Relaxed structures: In0.5Ga0.5As/In0.8125Al0.1875As0.125P0.875 on InAs0.25P0.75(001)

Each layer is strained to the substrate's lattice, and an alloy is one quasirandom cell.

A superlattice of the two layers (Al5As28Ga12In31P20), relaxed in r2SCAN:
96
Lattice="8.3934 0 0 0 8.3934 0 0 0 34.5135" pbc="T T T"
Ga 4.236 4.239 0.646
Ga 8.354 4.289 0.671
In 8.365 8.313 0.709
Ga 4.231 8.354 0.686
As 2.106 4.244 1.943
As 6.286 4.293 2.068
As 2.217 8.371 2.077
As 6.18 8.3 2.186
In 2.141 2.154 3.537
In 6.262 2.138 3.591
In 2.146 6.259 3.605
Ga 6.243 6.255 3.565
As 8.276 6.293 4.955
As 0.019 2.096 5.068
As 4.314 6.188 5.098
As 4.187 2.21 5.187
Ga 4.233 4.229 6.589
In 8.356 4.232 6.57
In 4.232 8.366 6.587
In 8.35 8.353 6.574
As 2.199 4.303 7.978
As 6.192 4.196 8.087
As 2.092 8.283 8.089
As 6.293 0.007 8.202
In 2.128 2.13 9.476
Ga 6.255 2.137 9.497
Ga 2.135 6.257 9.469
Ga 6.261 6.262 9.482
As 0.002 6.189 10.774
As 8.285 2.202 10.875
As 4.198 6.29 10.882
As 4.298 2.097 10.983
Ga 4.224 4.225 12.282
Ga 8.359 4.228 12.259
Ga 4.235 8.359 12.288
In 8.353 8.361 12.274
As 2.09 4.183 13.565
As 2.202 0.017 13.651
As 6.296 4.299 13.672
As 6.187 8.284 13.78
In 2.122 6.273 15.14
In 2.139 2.124 15.202
In 6.26 2.129 15.18
Ga 6.255 6.255 15.182
As 8.3 6.314 16.559
As 8.383 2.065 16.696
As 4.274 6.175 16.652
As 4.214 2.197 16.81
In 0.002 4.234 18.142
Al 4.189 4.242 18.171
In 4.232 8.328 18.17
In 8.346 8.339 18.236
P 2.2 4.239 19.481
As 6.195 4.32 19.611
P 2.123 8.365 19.599
P 6.256 8.272 19.736
In 2.188 2.138 20.957
In 6.22 2.096 21.032
In 2.14 6.266 21.045
Al 6.259 6.304 21.097
As 0.025 2.098 22.424
P 8.303 6.291 22.363
P 4.291 6.198 22.485
P 4.183 2.201 22.552
Al 4.212 4.214 23.861
In 8.38 4.249 23.886
In 8.384 8.337 23.903
In 4.205 8.381 23.872
P 2.211 4.215 25.202
P 6.183 4.2 25.228
P 2.115 8.382 25.323
P 6.277 8.391 25.351
In 2.137 2.134 26.726
In 6.259 2.138 26.745
In 2.141 6.264 26.731
In 6.251 6.256 26.748
P 0.008 6.279 28.129
P -0.001 2.107 28.15
P 4.185 6.201 28.248
P 4.199 2.186 28.27
In 0.025 4.204 29.601
Al 4.164 4.211 29.563
In 4.208 8.371 29.63
In 8.38 8.377 29.596
P 2.222 4.194 30.933
P 2.092 0.006 31.043
As 6.17 4.303 31
P 6.3 8.285 31.109
In 6.23 2.091 32.432
In 2.138 6.265 32.434
In 2.184 2.133 32.451
Al 6.266 6.306 32.461
P 8.299 6.196 33.752
As 8.387 2.203 33.891
P 4.299 6.31 33.858
P 4.224 2.088 33.993
